Relaxed surfaces of STe5Cd6 (P31m)

Miller indices refer to the conventional cell with roughly a = 7.8 Å, c = 7.4 Å. A slab's termination, or an adsorbate's site, needn't be the most stable one. Unless it was free, the lattice is the bulk crystal's, which may come from another functional.

A (10-10) slab (12 Cd, 2 S and 10 Te atoms), relaxed in r2SCAN+rVV10:
24
Lattice="7.4182 0 0 0 7.8282 0 0 0 25.679" pbc="T T F"
Te 3.694 5.027 6.926
Te 0.019 0.087 7.068
Cd 4.833 7.376 7.779
Cd 1.177 5.555 7.94
Cd 4.817 3.961 9.261
Cd 0.767 1.477 9.38
Te 3.631 1.39 9.479
S 7.382 3.934 9.474
Te 3.625 5.191 11.545
Cd 0.781 5.109 11.611
Te 7.338 -0.001 11.68
Cd 4.506 0.03 11.792
Cd 4.506 3.944 13.887
Te 7.338 3.913 13.999
Cd 0.781 1.195 14.068
Te 3.625 1.277 14.134
S 7.382 0.02 16.205
Te 3.631 5.304 16.2
Cd 0.767 5.391 16.299
Cd 4.817 0.047 16.418
Cd 1.177 1.641 17.739
Cd 4.833 3.461 17.9
Te 0.019 4.001 18.611
Te 3.694 1.113 18.753

A (11-20) slab (18 Cd, 3 S and 15 Te atoms), relaxed in r2SCAN+rVV10 with the first 12 atoms held:
36
Lattice="7.4182 0 0 0 13.5588 0 0 0 23.7018" pbc="T T F"
Cd 0.859 6.779 11.104
Te 3.685 6.779 11.219
Te 3.685 2.195 11.33
Te 3.685 11.363 11.33
Cd 0.859 2.096 11.387
Cd 0.859 11.463 11.387
S 0.016 0 12.598
Cd 4.894 0 12.598
Cd 4.596 4.52 12.598
Te 7.416 4.52 12.598
Cd 4.596 9.039 12.598
Te 7.416 9.039 12.598
Te 3.885 0 7.032
Te 3.848 4.566 7.117
Te 3.848 8.993 7.117
Cd 1.355 0 7.979
Cd 1.339 4.685 8.141
Cd 1.339 8.874 8.141
Cd 4.451 2.261 8.593
Cd 4.784 6.779 8.581
Cd 4.451 11.298 8.593
Te 7.37 2.303 8.713
S 0.02 6.779 8.694
Te 7.37 11.256 8.713
Cd 0.787 0 15.06
Te 3.712 0 15.177
Cd 0.811 4.645 15.325
Te 3.714 4.578 15.293
Cd 0.811 8.914 15.325
Te 3.714 8.981 15.293
Cd 5.121 2.271 15.885
Cd 5.29 6.779 15.853
Cd 5.121 11.287 15.885
S 0.194 6.779 16.511
Te 0.275 2.249 16.691
Te 0.275 11.31 16.691

A (21-30) slab (24 Cd, 4 S and 20 Te atoms), relaxed in r2SCAN+rVV10 with the first 20 atoms held:
48
Lattice="7.4182 0 0 0 20.7114 0 0 0 24.5809" pbc="T T F"
Cd 4.596 5.918 10.558
Te 7.416 5.918 10.558
Te 3.685 19.795 10.582
Cd 0.859 19.904 10.62
Cd 0.859 15.251 11.226
Te 3.685 15.273 11.339
S 0.016 1.479 11.412
Cd 4.894 1.479 11.412
Te 3.685 10.793 12.315
Cd 4.596 17.753 12.266
Te 7.416 17.753 12.266
Cd 0.859 10.706 12.39
Te 3.685 6.481 13.145
Cd 4.596 13.314 13.12
Te 7.416 13.314 13.12
Cd 0.859 6.589 13.182
Cd 0.859 1.937 13.789
Te 3.685 1.958 13.901
S 0.016 8.876 13.974
Cd 4.894 8.876 13.974
Te 3.789 16.599 6.919
Te 3.843 12.269 7.725
Cd 1.265 16.864 7.991
Te 0.113 19.372 7.953
Cd 4.942 18.579 8.404
Te 3.936 7.775 8.534
Cd 1.343 12.662 8.706
Cd 4.788 14.692 8.756
S 0.014 14.805 8.861
Cd 1.402 8.049 9.414
Te 3.892 3.359 9.549
Cd 4.465 10.298 9.616
Te 7.384 10.421 9.721
Cd 1.346 3.437 10.49
Cd 5.074 4.338 14.202
Te 3.695 18.171 14.928
Te 0.239 4.472 14.957
Cd 0.786 18.17 14.972
Cd 5.087 20.561 15.047
Te 0.239 0.075 15.833
Te 3.71 13.813 15.773
Cd 0.82 14.011 15.764
Cd 1.303 9.911 15.925
Cd 5.261 16.1 15.901
S 0.164 16.302 16.543
Te 3.831 9.042 16.597
Cd 5.013 11.505 16.678
Te 0.181 11.878 17.494
